Relaxed structures from a DFT study of Co at the Σ3 (112)[1-10] symmetric tilt grain boundary in fcc Cu

They can include metastable forms and reference structures, such as a clean host or a free molecule. Learned potentials proposed many of the starting structures, and made any amorphous part.

A periodic cell (CoCu231, net moment 1.9 μB), relaxed in r2SCAN with the first 20 atoms held:
232
Lattice="5.0567 6.1932 0 -5.0567 6.1932 0 0 0 42.5377" pbc="T T T"
Cu 0 0.061 0.922
Cu -1.264 4.151 0.874
Cu 1.264 4.15 0.874
Cu -2.528 6.254 0.922
Cu 0 6.254 0.922
Cu 2.528 6.254 0.922
Cu -1.264 10.344 0.874
Cu 1.264 10.344 0.874
Cu -2.529 3.63 40.982
Cu 0 3.63 40.982
Cu 2.529 3.63 40.982
Cu 0 9.823 40.982
Cu -3.793 5.758 41.424
Cu -1.264 5.758 41.424
Cu 1.264 5.758 41.424
Cu 3.793 5.758 41.424
Cu -1.264 1.926 42.401
Cu 1.264 1.926 42.401
Cu -1.264 8.119 42.401
Cu 1.264 8.119 42.401
Cu 0.001 2.33 2.026
Cu -2.527 8.523 2.026
Cu 0.001 8.523 2.026
Cu 2.53 8.523 2.026
Cu -3.791 6.582 2.96
Cu -1.262 6.582 2.96
Cu 1.266 6.582 2.96
Cu 3.794 6.582 2.959
Cu -2.525 4.496 3.239
Cu 0.003 4.497 3.239
Cu 2.531 4.496 3.239
Cu 0.003 10.69 3.239
Cu -1.262 2.536 4.213
Cu 1.267 2.536 4.213
Cu -1.262 8.729 4.213
Cu 1.267 8.729 4.213
Cu 0.001 0.487 5.034
Cu -2.527 6.681 5.034
Cu 0.002 6.681 5.034
Cu 2.53 6.681 5.034
Cu -1.264 4.616 5.559
Cu 1.265 4.616 5.559
Cu -1.263 10.81 5.559
Cu 1.265 10.81 5.559
Cu 0.001 2.583 6.401
Cu -2.528 8.776 6.401
Cu 0.001 8.776 6.401
Cu 2.529 8.776 6.401
Cu -3.793 6.706 7.162
Cu -1.265 6.706 7.162
Cu 1.264 6.706 7.162
Cu 3.792 6.706 7.162
Cu -2.531 4.646 7.807
Cu -0.002 4.646 7.807
Cu 2.526 4.646 7.807
Cu -0.002 10.839 7.807
Cu -1.266 2.593 8.588
Cu 1.262 2.593 8.588
Cu -1.266 8.786 8.588
Cu 1.262 8.786 8.588
Cu -0.003 0.526 9.327
Cu -2.532 6.719 9.326
Cu -0.003 6.72 9.326
Cu 2.525 6.72 9.327
Cu -3.797 4.659 10.02
Cu -1.269 4.659 10.02
Cu 1.26 4.66 10.019
Cu 3.788 4.659 10.019
Cu -0.005 2.601 10.777
Cu -2.533 8.794 10.777
Cu -0.005 8.794 10.777
Cu 2.524 8.794 10.777
Cu -3.798 6.732 11.507
Cu -1.27 6.732 11.506
Cu 1.258 6.731 11.507
Cu 3.787 6.731 11.507
Cu -2.535 4.669 12.215
Cu -0.007 4.669 12.216
Cu 2.521 4.669 12.215
Cu -0.007 10.862 12.216
Cu -1.272 2.609 12.972
Cu 1.257 2.609 12.972
Cu -1.271 8.803 12.972
Cu 1.258 8.802 12.972
Cu -0.008 0.548 13.691
Cu -2.536 6.742 13.69
Cu -0.008 6.742 13.691
Cu 2.52 6.74 13.691
Cu -3.801 4.677 14.402
Cu -1.273 4.677 14.402
Cu 1.256 4.677 14.404
Cu 3.783 4.677 14.404
Cu -0.01 2.618 15.178
Cu -2.538 8.811 15.176
Cu -0.009 8.811 15.178
Cu 2.519 8.809 15.178
Cu -3.803 6.754 15.87
Cu -1.274 6.753 15.87
Cu 1.254 6.754 15.873
Cu 3.783 6.754 15.873
Cu -2.539 4.683 16.578
Cu -0.012 4.686 16.578
Cu 2.517 4.686 16.583
Cu -0.01 10.879 16.578
Cu -1.276 2.625 17.406
Cu 1.254 2.628 17.403
Cu -1.277 8.822 17.403
Cu 1.253 8.819 17.406
Cu -0.01 0.579 18.039
Cu -2.54 6.767 18.037
Cu -0.014 6.773 18.038
Cu 2.517 6.769 18.039
Cu -3.804 4.688 18.739
Cu -1.278 4.688 18.739
Cu 1.249 4.693 18.744
Cu 3.782 4.691 18.744
Cu -0.011 2.674 19.715
Co -2.542 8.834 19.691
Cu -0.014 8.867 19.716
Cu 2.516 8.866 19.713
Cu -3.809 6.721 20.16
Cu -1.271 6.721 20.16
Cu 1.253 6.739 20.161
Cu 3.78 6.738 20.161
Cu -1.273 4.383 21.133
Cu 1.255 4.399 21.135
Cu -1.277 10.592 21.136
Cu 1.25 10.576 21.134
Cu -1.279 2.155 22.12
Cu 1.251 2.161 22.096
Cu 1.25 8.348 22.121
Cu -1.28 8.354 22.097
Cu -0.01 0.056 22.216
Cu -2.541 6.247 22.211
Cu -0.015 6.248 22.215
Cu 2.515 6.251 22.214
Cu -2.543 3.962 23.291
Cu -0.014 3.959 23.291
Cu 2.514 3.96 23.289
Cu -0.015 10.153 23.291
Cu -3.807 5.885 24.246
Cu -1.279 5.885 24.246
Cu 1.249 5.887 24.245
Cu 3.778 5.887 24.245
Cu -0.015 1.783 24.479
Cu -2.545 7.975 24.475
Cu -0.018 7.976 24.48
Cu 2.512 7.976 24.486
Cu -1.28 3.729 25.478
Cu 1.249 3.729 25.476
Cu -1.281 9.922 25.476
Cu 1.248 9.922 25.479
Cu -2.543 5.772 26.312
Cu -0.014 5.772 26.313
Cu 2.513 5.774 26.312
Cu -0.016 11.966 26.313
Cu -1.278 1.647 26.815
Cu 1.25 1.647 26.814
Cu -1.279 7.84 26.814
Cu 1.249 7.84 26.815
Cu -2.542 3.677 27.668
Cu -0.013 3.677 27.667
Cu 2.514 3.678 27.666
Cu -0.015 9.87 27.667
Cu -3.805 5.751 28.434
Cu -1.277 5.751 28.434
Cu 1.252 5.751 28.435
Cu 3.78 5.751 28.434
Cu -0.011 1.619 29.07
Cu -2.539 7.813 29.069
Cu -0.011 7.812 29.07
Cu 2.517 7.812 29.069
Cu -1.275 3.673 29.855
Cu 1.253 3.673 29.855
Cu -1.275 9.867 29.855
Cu 1.253 9.867 29.855
Cu -2.538 5.743 30.596
Cu -0.01 5.743 30.596
Cu 2.519 5.742 30.596
Cu -0.01 11.936 30.596
Cu -1.273 1.612 31.285
Cu 1.256 1.612 31.285
Cu -1.272 7.805 31.285
Cu 1.256 7.805 31.286
Cu -2.537 3.673 32.044
Cu -0.008 3.673 32.045
Cu 2.52 3.672 32.045
Cu -0.008 9.866 32.045
Cu -3.8 5.737 32.775
Cu -1.271 5.737 32.775
Cu 1.257 5.737 32.776
Cu 3.785 5.737 32.776
Cu -0.006 1.609 33.483
Cu -2.534 7.802 33.483
Cu -0.006 7.802 33.483
Cu 2.522 7.802 33.483
Cu -1.27 3.671 34.24
Cu 1.259 3.671 34.241
Cu -1.27 9.864 34.24
Cu 1.259 9.864 34.24
Cu -2.533 5.734 34.959
Cu -0.005 5.734 34.959
Cu 2.524 5.734 34.959
Cu -0.005 11.928 34.959
Cu -1.268 1.608 35.671
Cu 1.261 1.608 35.671
Cu -1.268 7.801 35.671
Cu 1.26 7.801 35.671
Cu -2.532 3.67 36.447
Cu -0.003 3.67 36.447
Cu 2.525 3.67 36.448
Cu -0.003 9.863 36.447
Cu -3.795 5.728 37.139
Cu -1.267 5.728 37.139
Cu 1.262 5.729 37.139
Cu 3.79 5.729 37.139
Cu -0.001 1.607 37.848
Cu -2.53 7.8 37.848
Cu -0.001 7.8 37.848
Cu 2.527 7.8 37.848
Cu -1.265 3.667 38.676
Cu 1.263 3.667 38.676
Cu -1.265 9.86 38.676
Cu 1.263 9.861 38.675
Cu -2.529 5.719 39.304
Cu 0 5.72 39.304
Cu 2.528 5.719 39.304
Cu 0 11.913 39.304
Cu -1.263 1.606 40.011
Cu 1.265 1.606 40.011
Cu -1.263 7.799 40.011
Cu 1.265 7.799 40.011

A periodic cell (CoCu231, net moment 1.9 μB), relaxed in r2SCAN with the first 20 atoms held:
232
Lattice="5.0567 6.1932 0 -5.0567 6.1932 0 0 0 42.5377" pbc="T T T"
Cu 0 0.061 0.922
Cu -1.264 4.151 0.874
Cu 1.264 4.15 0.874
Cu -2.528 6.254 0.922
Cu 0 6.254 0.922
Cu 2.528 6.254 0.922
Cu -1.264 10.344 0.874
Cu 1.264 10.344 0.874
Cu -2.529 3.63 40.982
Cu 0 3.63 40.982
Cu 2.529 3.63 40.982
Cu 0 9.823 40.982
Cu -3.793 5.758 41.424
Cu -1.264 5.758 41.424
Cu 1.264 5.758 41.424
Cu 3.793 5.758 41.424
Cu -1.264 1.926 42.401
Cu 1.264 1.926 42.401
Cu -1.264 8.119 42.401
Cu 1.264 8.119 42.401
Cu 0.002 2.326 2.026
Cu -2.527 8.519 2.026
Cu 0.002 8.519 2.026
Cu 2.53 8.519 2.026
Cu -3.791 6.571 2.957
Cu -1.262 6.571 2.957
Cu 1.266 6.571 2.957
Cu 3.794 6.571 2.957
Cu -2.525 4.486 3.246
Cu 0.003 4.486 3.246
Cu 2.531 4.486 3.246
Cu 0.003 10.679 3.246
Cu -1.262 2.518 4.214
Cu 1.267 2.518 4.214
Cu -1.262 8.711 4.214
Cu 1.267 8.711 4.214
Cu 0.002 0.462 5.031
Cu -2.527 6.656 5.031
Cu 0.002 6.656 5.032
Cu 2.53 6.655 5.032
Cu -1.263 4.591 5.565
Cu 1.265 4.591 5.565
Cu -1.263 10.784 5.565
Cu 1.265 10.784 5.565
Cu 0.001 2.552 6.402
Cu -2.527 8.746 6.402
Cu 0.001 8.746 6.402
Cu 2.529 8.746 6.402
Cu -3.793 6.673 7.161
Cu -1.265 6.673 7.161
Cu 1.264 6.673 7.161
Cu 3.792 6.673 7.161
Cu -2.53 4.611 7.81
Cu -0.002 4.611 7.81
Cu 2.526 4.611 7.81
Cu -0.002 10.804 7.81
Cu -1.266 2.555 8.589
Cu 1.262 2.555 8.589
Cu -1.266 8.748 8.589
Cu 1.262 8.748 8.589
Cu -0.003 0.486 9.326
Cu -2.531 6.679 9.326
Cu -0.003 6.679 9.326
Cu 2.525 6.679 9.326
Cu -1.268 4.617 10.022
Cu 1.26 4.617 10.021
Cu -1.268 10.81 10.021
Cu 1.26 10.81 10.021
Cu -0.004 2.556 10.778
Cu -2.533 8.749 10.778
Cu -0.004 8.749 10.778
Cu 2.524 8.749 10.778
Cu -3.798 6.684 11.506
Cu -1.269 6.684 11.506
Cu 1.259 6.684 11.506
Cu 3.787 6.684 11.506
Cu -2.535 4.619 12.216
Cu -0.006 4.62 12.216
Cu 2.522 4.62 12.216
Cu -0.006 10.813 12.216
Cu -1.271 2.557 12.973
Cu 1.258 2.557 12.973
Cu -1.271 8.75 12.973
Cu 1.258 8.75 12.973
Cu -0.008 0.494 13.69
Cu -2.536 6.687 13.69
Cu -0.007 6.687 13.69
Cu 2.521 6.687 13.69
Cu -1.272 4.62 14.402
Cu 1.256 4.62 14.403
Cu -1.272 10.813 14.403
Cu 1.255 10.814 14.404
Cu -0.009 2.558 15.179
Cu -2.537 8.751 15.179
Cu -0.008 8.751 15.179
Cu 2.52 8.751 15.179
Cu -3.803 6.693 15.868
Cu -1.274 6.693 15.867
Cu 1.256 6.693 15.868
Cu 3.783 6.692 15.87
Cu -2.539 4.621 16.578
Cu -0.01 4.621 16.578
Cu 2.518 4.621 16.582
Cu -0.011 10.814 16.582
Cu -1.275 2.559 17.406
Cu 1.254 2.562 17.408
Cu -1.275 8.755 17.405
Cu 1.253 8.755 17.408
Cu -0.011 0.509 18.034
Cu -2.54 6.702 18.028
Cu -0.011 6.702 18.028
Cu 2.517 6.702 18.034
Cu -1.276 4.621 18.737
Cu 1.251 4.625 18.744
Cu -1.276 10.816 18.747
Cu 1.254 10.818 18.744
Cu -0.011 2.602 19.713
Cu -2.537 8.791 19.713
Cu -0.015 8.791 19.712
Cu 2.516 8.795 19.712
Cu -1.276 6.664 20.14
Cu -3.805 6.672 20.15
Cu 1.254 6.673 20.15
Cu 3.781 6.671 20.152
Cu -1.276 4.294 21.128
Cu 1.257 4.287 21.133
Cu -1.275 10.482 21.141
Cu 1.248 10.478 21.134
Cu -1.281 2.077 22.163
Cu 1.246 2.071 22.179
Cu -2.545 6.156 22.167
Cu -0.011 6.156 22.165
Cu 2.517 6.164 22.176
Co -1.282 8.259 22.198
Cu 1.25 8.264 22.183
Cu -0.015 12.357 22.177
Cu -2.539 3.922 23.303
Cu -0.019 3.922 23.302
Cu 2.505 3.924 23.306
Cu -0.006 10.118 23.308
Cu -3.803 5.896 24.214
Cu -1.279 5.904 24.208
Cu 1.244 5.896 24.213
Cu 3.777 5.885 24.216
Cu -0.019 1.778 24.546
Cu 2.515 7.972 24.547
Cu -2.547 7.979 24.562
Cu -0.014 7.979 24.562
Cu -1.28 3.766 25.489
Cu 1.244 3.764 25.494
Cu -1.28 9.957 25.493
Cu 1.254 9.957 25.495
Cu -2.541 5.823 26.298
Cu -0.016 5.823 26.298
Cu 2.512 5.822 26.297
Cu -0.013 12.015 26.297
Cu -1.278 1.691 26.851
Cu 1.249 1.692 26.856
Cu -1.278 7.884 26.86
Cu 1.252 7.885 26.856
Cu -2.541 3.73 27.68
Cu -0.015 3.73 27.68
Cu 2.515 3.73 27.679
Cu -0.013 9.923 27.679
Cu -3.805 5.799 28.434
Cu -1.276 5.799 28.436
Cu 1.252 5.8 28.433
Cu 3.78 5.8 28.432
Cu -0.011 1.666 29.091
Cu -2.539 7.859 29.093
Cu -0.01 7.859 29.093
Cu 2.519 7.859 29.091
Cu -1.275 3.719 29.866
Cu 1.254 3.72 29.864
Cu -1.275 9.913 29.865
Cu 1.254 9.913 29.864
Cu -2.538 5.784 30.602
Cu -0.009 5.784 30.602
Cu 2.519 5.784 30.6
Cu -0.009 11.977 30.6
Cu -1.272 1.651 31.299
Cu 1.256 1.651 31.299
Cu -1.272 7.845 31.299
Cu 1.257 7.844 31.299
Cu -2.536 3.709 32.053
Cu -0.008 3.709 32.053
Cu 2.52 3.709 32.053
Cu -0.008 9.903 32.053
Cu -3.8 5.771 32.781
Cu -1.271 5.771 32.782
Cu 1.257 5.771 32.782
Cu 3.786 5.771 32.781
Cu -0.006 1.64 33.492
Cu -2.534 7.833 33.492
Cu -0.006 7.833 33.492
Cu 2.522 7.833 33.492
Cu -1.27 3.699 34.247
Cu 1.259 3.699 34.247
Cu -1.27 9.892 34.247
Cu 1.259 9.893 34.247
Cu -2.533 5.76 34.965
Cu -0.004 5.76 34.965
Cu 2.524 5.76 34.964
Cu -0.005 11.953 34.964
Cu -1.268 1.63 35.677
Cu 1.261 1.63 35.677
Cu -1.268 7.823 35.676
Cu 1.261 7.824 35.677
Cu -2.531 3.689 36.452
Cu -0.003 3.689 36.453
Cu 2.525 3.689 36.452
Cu -0.003 9.883 36.452
Cu -3.795 5.745 37.143
Cu -1.267 5.745 37.143
Cu 1.262 5.745 37.143
Cu 3.79 5.745 37.143
Cu -0.001 1.621 37.851
Cu -2.53 7.814 37.851
Cu -0.001 7.814 37.851
Cu 2.527 7.814 37.851
Cu -1.265 3.677 38.679
Cu 1.263 3.677 38.679
Cu -1.265 9.87 38.679
Cu 1.263 9.87 38.679
Cu -2.529 5.728 39.305
Cu 0 5.728 39.305
Cu 2.528 5.728 39.305
Cu 0 11.921 39.305
Cu -1.263 1.61 40.012
Cu 1.265 1.611 40.012
Cu -1.263 7.804 40.012
Cu 1.265 7.804 40.011

A periodic cell (CoCu231, net moment 1.9 μB), relaxed in r2SCAN with the first 20 atoms held:
232
Lattice="5.0567 6.1932 0 -5.0567 6.1932 0 0 0 42.5377" pbc="T T T"
Cu 0 0.061 0.922
Cu -1.264 4.151 0.874
Cu 1.264 4.15 0.874
Cu -2.528 6.254 0.922
Cu 0 6.254 0.922
Cu 2.528 6.254 0.922
Cu -1.264 10.344 0.874
Cu 1.264 10.344 0.874
Cu -2.529 3.63 40.982
Cu 0 3.63 40.982
Cu 2.529 3.63 40.982
Cu 0 9.823 40.982
Cu -3.793 5.758 41.424
Cu -1.264 5.758 41.424
Cu 1.264 5.758 41.424
Cu 3.793 5.758 41.424
Cu -1.264 1.926 42.401
Cu 1.264 1.926 42.401
Cu -1.264 8.119 42.401
Cu 1.264 8.119 42.401
Cu 0.001 2.327 2.026
Cu -2.527 8.52 2.026
Cu 0.002 8.52 2.026
Cu 2.53 8.52 2.026
Cu -3.791 6.574 2.958
Cu -1.262 6.574 2.958
Cu 1.266 6.574 2.958
Cu 3.794 6.574 2.958
Cu -2.525 4.489 3.244
Cu 0.003 4.489 3.245
Cu 2.532 4.489 3.244
Cu 0.003 10.682 3.244
Cu -1.262 2.523 4.214
Cu 1.267 2.523 4.214
Cu -1.262 8.716 4.214
Cu 1.267 8.716 4.214
Cu 0.002 0.469 5.032
Cu -2.527 6.662 5.032
Cu 0.002 6.662 5.032
Cu 2.53 6.662 5.032
Cu -1.263 4.598 5.564
Cu 1.265 4.598 5.564
Cu -1.263 10.791 5.564
Cu 1.265 10.791 5.564
Cu 0.001 2.561 6.402
Cu -2.527 8.754 6.402
Cu 0.001 8.754 6.402
Cu 2.529 8.754 6.402
Cu -3.793 6.682 7.162
Cu -1.265 6.682 7.162
Cu 1.264 6.682 7.162
Cu 3.792 6.682 7.162
Cu -2.53 4.62 7.81
Cu -0.002 4.62 7.81
Cu 2.526 4.62 7.809
Cu -0.002 10.814 7.81
Cu -1.266 2.565 8.589
Cu 1.262 2.565 8.589
Cu -1.266 8.758 8.589
Cu 1.262 8.758 8.589
Cu -0.003 0.497 9.327
Cu -2.531 6.691 9.327
Cu -0.003 6.69 9.327
Cu 2.526 6.69 9.327
Cu -1.268 4.629 10.021
Cu 1.26 4.629 10.021
Cu -1.268 10.822 10.021
Cu 1.26 10.822 10.021
Cu -0.004 2.568 10.778
Cu -2.533 8.762 10.778
Cu -0.004 8.761 10.778
Cu 2.524 8.761 10.778
Cu -3.798 6.697 11.507
Cu -1.269 6.697 11.507
Cu 1.259 6.697 11.507
Cu 3.788 6.697 11.507
Cu -2.534 4.633 12.217
Cu -0.006 4.633 12.216
Cu 2.522 4.633 12.217
Cu -0.006 10.826 12.216
Cu -1.271 2.571 12.974
Cu 1.258 2.571 12.974
Cu -1.271 8.765 12.974
Cu 1.258 8.765 12.974
Cu -0.007 0.509 13.691
Cu -2.536 6.702 13.691
Cu -0.007 6.702 13.691
Cu 2.521 6.702 13.691
Cu -1.272 4.636 14.403
Cu 1.256 4.636 14.403
Cu 3.785 4.636 14.403
Cu 1.256 10.829 14.403
Cu -0.008 2.574 15.18
Cu -2.537 8.768 15.18
Cu -0.008 8.767 15.18
Cu 2.52 8.768 15.181
Cu -3.802 6.71 15.87
Cu -1.273 6.71 15.87
Cu 1.255 6.71 15.87
Cu 3.783 6.71 15.87
Cu -2.538 4.639 16.579
Cu -0.01 4.638 16.58
Cu 2.518 4.639 16.58
Cu -0.01 10.832 16.58
Cu -1.275 2.58 17.409
Cu 1.254 2.58 17.407
Cu -1.274 8.773 17.407
Cu 1.253 8.773 17.409
Cu -0.011 0.527 18.033
Cu -2.539 6.722 18.033
Cu -0.011 6.72 18.033
Cu 2.517 6.721 18.034
Cu -1.277 4.643 18.742
Cu 1.252 4.642 18.743
Cu 3.781 4.642 18.743
Cu 1.253 10.836 18.742
Cu -0.011 2.618 19.712
Cu -2.54 8.814 19.711
Cu -0.013 8.812 19.713
Cu 2.517 8.812 19.713
Cu -3.804 6.687 20.151
Cu -1.276 6.688 20.152
Cu 1.253 6.686 20.153
Cu 3.781 6.685 20.153
Cu -1.273 4.316 21.13
Cu 1.254 4.316 21.133
Cu -1.277 10.508 21.134
Cu 1.25 10.509 21.13
Cu -1.277 2.092 22.146
Cu 1.248 8.285 22.146
Cu 1.254 2.088 22.155
Cu -2.541 6.173 22.179
Cu -0.012 6.18 22.183
Cu 2.516 6.184 22.185
Cu 5.044 6.18 22.183
Cu -1.284 8.281 22.157
Cu -2.542 3.918 23.293
Cu -0.012 3.917 23.296
Cu 2.514 3.924 23.301
Cu -0.017 10.11 23.297
Cu -3.808 5.87 24.214
Cu -1.277 5.87 24.215
Cu 1.25 5.878 24.22
Cu 3.778 5.877 24.22
Cu -0.016 1.766 24.531
Co -2.543 7.96 24.55
Cu -0.014 7.959 24.531
Cu 2.513 7.961 24.525
Cu -1.281 3.741 25.486
Cu 1.244 3.748 25.488
Cu -1.274 9.94 25.489
Cu 1.252 9.935 25.486
Cu -2.542 5.808 26.295
Cu -0.018 5.807 26.297
Cu 2.515 5.803 26.299
Cu -0.01 12 26.297
Cu -1.278 1.673 26.845
Cu 1.252 1.677 26.847
Cu -1.277 7.87 26.848
Cu 1.253 7.866 26.845
Cu -2.541 3.713 27.674
Cu -0.015 3.714 27.675
Cu 2.516 3.713 27.672
Cu -0.01 9.908 27.675
Cu -3.803 5.784 28.433
Cu -1.276 5.784 28.432
Cu 1.252 5.784 28.431
Cu 3.782 5.783 28.431
Cu -0.01 1.651 29.086
Cu -2.538 7.845 29.088
Cu -0.009 7.845 29.086
Cu 2.519 7.844 29.086
Cu -1.274 3.705 29.861
Cu 1.255 3.705 29.86
Cu -1.274 9.899 29.86
Cu 1.255 9.899 29.862
Cu -2.537 5.772 30.599
Cu -0.009 5.772 30.598
Cu 2.52 5.771 30.597
Cu -0.009 11.965 30.598
Cu -1.272 1.639 31.295
Cu 1.256 1.639 31.296
Cu -1.271 7.832 31.296
Cu 1.257 7.832 31.295
Cu -0.007 3.698 32.049
Cu -0.008 9.892 32.049
Cu -2.536 3.698 32.05
Cu 2.521 3.698 32.05
Cu -3.799 5.76 32.779
Cu -1.271 5.76 32.779
Cu 1.258 5.76 32.779
Cu 3.786 5.76 32.779
Cu -0.005 1.631 33.489
Cu -2.534 7.824 33.489
Cu -0.005 7.824 33.489
Cu 2.523 7.824 33.489
Cu -1.269 3.69 34.245
Cu 1.259 3.69 34.245
Cu -1.269 9.884 34.245
Cu 1.259 9.884 34.244
Cu -2.532 5.752 34.963
Cu -0.004 5.752 34.962
Cu 2.524 5.752 34.962
Cu -0.004 11.945 34.962
Cu -1.267 1.623 35.675
Cu 1.261 1.623 35.675
Cu -1.267 7.817 35.675
Cu 1.261 7.816 35.675
Cu -2.531 3.683 36.45
Cu -0.003 3.683 36.451
Cu 2.526 3.683 36.45
Cu -0.003 9.877 36.451
Cu -3.795 5.74 37.142
Cu -1.266 5.74 37.142
Cu 1.262 5.74 37.141
Cu 3.79 5.74 37.141
Cu -2.529 7.81 37.85
Cu -0.001 7.81 37.85
Cu 2.527 7.81 37.85
Cu -0.001 1.617 37.85
Cu -1.265 3.674 38.678
Cu 1.264 3.674 38.678
Cu -1.265 9.867 38.678
Cu 1.264 9.867 38.678
Cu -2.528 5.725 39.305
Cu 0 5.725 39.305
Cu 2.528 5.725 39.305
Cu 0 11.918 39.305
Cu -1.263 1.609 40.011
Cu 1.266 1.609 40.011
Cu -1.263 7.802 40.011
Cu 1.265 7.802 40.011
